Relaxed surfaces of NiZnCu4 (P-6)

Miller indices refer to the conventional cell with roughly a = 4.4 Å, c = 4.1 Å. A slab's termination, or an adsorbate's site, needn't be the most stable one. Unless it was free, the lattice is the bulk crystal's, which may come from another functional.

A (0001) slab (8 Cu, 2 Ni and 2 Zn atoms), relaxed in RPBE with the first 6 atoms held:
12
Lattice="4.4995 0 0 -2.2497 3.8967 0 0 0 20.5325" pbc="T T F"
Zn 0 2.598 5.692
Cu 2.25 1.299 5.824
Ni 0 0 5.907
Cu 1.473 0.018 7.951
Cu 3.747 1.267 7.951
Cu 1.528 2.612 7.951
Ni 0 0 10.089
Cu 2.25 1.299 10.078
Zn 0 2.598 10.064
Cu 1.489 0.005 12.191
Cu 3.751 1.288 12.191
Cu 1.509 2.604 12.191

A (0001) slab with H added as an adsorbate (24 Cu, 1 H, 6 Ni and 6 Zn atoms), relaxed in RPBE with the first 18 atoms held:
37
Lattice="0 7.7933 0 -6.7492 3.8967 0 0 0 20.5325" pbc="T T F"
Zn -4.499 2.598 5.692
Zn 0 2.598 5.692
Zn -2.25 6.494 5.692
Cu -2.25 1.299 5.824
Cu -4.499 5.196 5.824
Cu 0 5.196 5.824
Ni 0 0 5.907
Ni -2.25 3.897 5.907
Ni -4.499 7.793 5.907
Cu -0.752 1.267 7.951
Cu -2.971 2.612 7.951
Cu -5.276 3.914 7.951
Cu -0.776 3.914 7.951
Cu -3.002 5.164 7.951
Cu -5.221 6.508 7.951
Cu -0.721 6.508 7.951
Cu -3.026 7.811 7.951
Cu -5.252 9.06 7.951
Zn -4.499 2.598 10.038
Zn 0 2.598 10.034
Zn -2.25 6.494 10.03
Cu -2.262 1.308 10.082
Ni -6.735 3.896 10.087
Ni -2.257 3.885 10.087
Cu -4.501 5.18 10.082
Ni -4.506 7.806 10.087
Cu -6.735 9.098 10.082
Cu -0.745 1.293 12.163
Cu -3.004 2.617 12.234
Cu -5.264 3.884 12.234
Cu -0.758 3.895 12.163
Cu -2.986 5.202 12.162
Cu -5.246 6.502 12.163
Cu -0.762 6.504 12.162
Cu -3.001 7.778 12.162
Cu -5.231 9.086 12.234
H -4.499 2.598 13.169

A (0001) slab with H added as an adsorbate (24 Cu, 1 H, 6 Ni and 6 Zn atoms), relaxed in RPBE with the first 18 atoms held:
37
Lattice="0 7.7933 0 -6.7492 3.8967 0 0 0 20.5325" pbc="T T F"
Cu -0.749 1.286 5.836
Cu -2.989 2.605 5.836
Cu -5.261 3.903 5.836
Cu -0.762 3.903 5.836
Cu -2.999 5.182 5.836
Cu -5.238 6.502 5.836
Cu -0.739 6.502 5.836
Cu -3.011 7.799 5.836
Cu -5.249 9.079 5.836
Ni 0 0 7.951
Cu -2.25 1.299 7.951
Zn -4.499 2.598 7.951
Zn 0 2.598 7.951
Ni -2.25 3.897 7.951
Cu -4.499 5.196 7.951
Cu 0 5.196 7.951
Zn -2.25 6.494 7.951
Ni -4.499 7.793 7.951
Cu -0.755 1.271 10.062
Cu -2.981 2.606 10.062
Cu -5.27 3.908 10.054
Cu -0.765 3.899 10.056
Cu -3.025 5.167 10.08
Cu -5.229 6.498 10.072
Cu -0.727 6.507 10.083
Cu -3.017 7.805 10.056
Cu -5.257 9.07 10.057
Ni -6.724 3.898 12.148
Ni -2.231 3.882 12.093
Ni -4.486 7.808 12.087
Cu -6.746 9.072 12.181
Cu -2.257 9.084 12.179
Zn -0.004 2.599 12.322
Cu -4.498 5.17 12.254
Zn -2.256 6.479 12.301
Zn -4.488 10.371 12.303
H -5.931 4.793 13.226

A (0001) slab with H added as an adsorbate (24 Cu, 1 H, 6 Ni and 6 Zn atoms), relaxed in RPBE with the first 18 atoms held:
37
Lattice="0 7.7933 0 -6.7492 3.8967 0 0 0 20.5325" pbc="T T F"
Zn -4.499 2.598 5.692
Zn 0 2.598 5.692
Zn -2.25 6.494 5.692
Cu -2.25 1.299 5.824
Cu -4.499 5.196 5.824
Cu 0 5.196 5.824
Ni 0 0 5.907
Ni -2.25 3.897 5.907
Ni -4.499 7.793 5.907
Cu -0.752 1.267 7.951
Cu -2.971 2.612 7.951
Cu -5.276 3.914 7.951
Cu -0.776 3.914 7.951
Cu -3.002 5.164 7.951
Cu -5.221 6.508 7.951
Cu -0.721 6.508 7.951
Cu -3.026 7.811 7.951
Cu -5.252 9.06 7.951
Cu -2.25 1.299 10.033
Cu 0 5.196 10.046
Ni -0.006 0.011 10.09
Zn -4.487 2.592 10.064
Zn -0.012 2.59 10.064
Ni -2.256 3.885 10.09
Cu -4.499 5.196 10.054
Zn -2.251 6.508 10.064
Ni -4.487 7.793 10.09
Cu -0.765 1.271 12.231
Cu -2.968 2.599 12.231
Cu -5.257 3.907 12.165
Cu -0.753 3.922 12.163
Cu -3.005 5.184 12.165
Cu -5.236 6.496 12.165
Cu -0.726 6.484 12.163
Cu -3.017 7.82 12.231
Cu -5.27 9.077 12.163
H -2.25 1.299 13.182

A (0001) slab with H added as an adsorbate (24 Cu, 1 H, 6 Ni and 6 Zn atoms), relaxed in RPBE with the first 18 atoms held:
37
Lattice="0 7.7933 0 -6.7492 3.8967 0 0 0 20.5325" pbc="T T F"
Cu -0.749 1.286 5.836
Cu -2.989 2.605 5.836
Cu -5.261 3.903 5.836
Cu -0.762 3.903 5.836
Cu -2.999 5.182 5.836
Cu -5.238 6.502 5.836
Cu -0.739 6.502 5.836
Cu -3.011 7.799 5.836
Cu -5.249 9.079 5.836
Ni 0 0 7.951
Cu -2.25 1.299 7.951
Zn -4.499 2.598 7.951
Zn 0 2.598 7.951
Ni -2.25 3.897 7.951
Cu -4.499 5.196 7.951
Cu 0 5.196 7.951
Zn -2.25 6.494 7.951
Ni -4.499 7.793 7.951
Cu -0.746 1.272 10.043
Cu -2.998 5.171 10.044
Cu -2.959 2.591 10.085
Cu -5.266 3.905 10.08
Cu -0.763 3.897 10.069
Cu -5.227 6.495 10.066
Cu -0.718 6.501 10.068
Cu -3.005 7.81 10.072
Cu -5.247 9.067 10.056
Ni -0.009 0.023 12.142
Ni -2.251 3.939 12.093
Ni -4.5 7.807 12.091
Cu -4.474 5.21 12.18
Cu -6.735 9.096 12.184
Cu -2.231 1.302 12.252
Zn -4.478 2.602 12.308
Zn -6.725 6.522 12.319
Zn -2.247 6.498 12.299
H -0.787 0.937 13.214
